Relaxed crystal structures

Co3GaSn5 (C2/m), relaxed in r2SCAN:
{"group": "C2/m", "cell": {"a": 10.838, "b": 8.725, "c": 9.193, "beta": 121.56}, "sites": [["Co", "2a", 0, 0, 0], ["Co", "2c", 0, 0, 0.5], ["Co", "4i", 0.304, 0, 0.3096], ["Co", "4i", 0.3381, 0, 0.8272], ["Ga", "4i", 0.0849, 0, 0.3057], ["Sn", "4g", 0, 0.281, 0], ["Sn", "4i", 0.2316, 0, 0.0077], ["Sn", "4i", 0.437, 0, 0.6321], ["Sn", "8j", 0.1706, 0.2182, 0.6568]]}

Lu2MnSn2 (C2/m), relaxed in r2SCAN:
{"group": "C2/m", "cell": {"a": 11.115, "b": 4.473, "c": 10.571, "beta": 116.52}, "sites": [["Lu", "4i", 0.0022, 0, 0.1713], ["Lu", "4i", 0.1811, 0, 0.6087], ["Mn", "4i", 0.2853, 0, 0.1537], ["Sn", "4i", 0.3522, 0, 0.93], ["Sn", "4i", 0.4657, 0, 0.6171]]}

GdMgSn (I4/mmm), relaxed in r2SCAN:
{"group": "I4/mmm", "cell": {"a": 4.412, "c": 16.053}, "sites": [["Gd", "4e", 0, 0, 0.1684], ["Mg", "4c", 0, 0.5, 0], ["Sn", "4e", 0, 0, 0.3674]]}

GdGaSn2 (P4/mmm), relaxed in r2SCAN:
{"group": "P4/mmm", "cell": {"a": 4.497, "c": 4.73}, "sites": [["Gd", "1a", 0, 0, 0], ["Ga", "1c", 0.5, 0.5, 0], ["Sn", "2e", 0, 0.5, 0.5]]}

GdZnSn (P63/mmc), relaxed in r2SCAN:
{"group": "P6_3/mmc", "cell": {"a": 4.468, "c": 8.188}, "sites": [["Gd", "2a", 0, 0, 0], ["Zn", "2c", "1/3", "2/3", 0.25], ["Sn", "2d", "1/3", "2/3", 0.75]]}

GdGaSn2 (Cmcm), relaxed in r2SCAN:
{"group": "Cmcm", "cell": {"a": 4.434, "b": 21.531, "c": 4.273}, "sites": [["Gd", "4c", 0, 0.4281, 0.25], ["Ga", "4c", 0, 0.0322, 0.25], ["Sn", "4c", 0, 0.6841, 0.25], ["Sn", "4c", 0, 0.818, 0.25]]}

Lu2MnSn2 (P4/mbm), relaxed in r2SCAN:
{"group": "P4/mbm", "cell": {"a": 7.302, "c": 4.467}, "sites": [["Lu", "4h", 0.1699, 0.6699, 0.5], ["Mn", "2a", 0, 0, 0], ["Sn", "4g", 0.3606, 0.8606, 0]]}
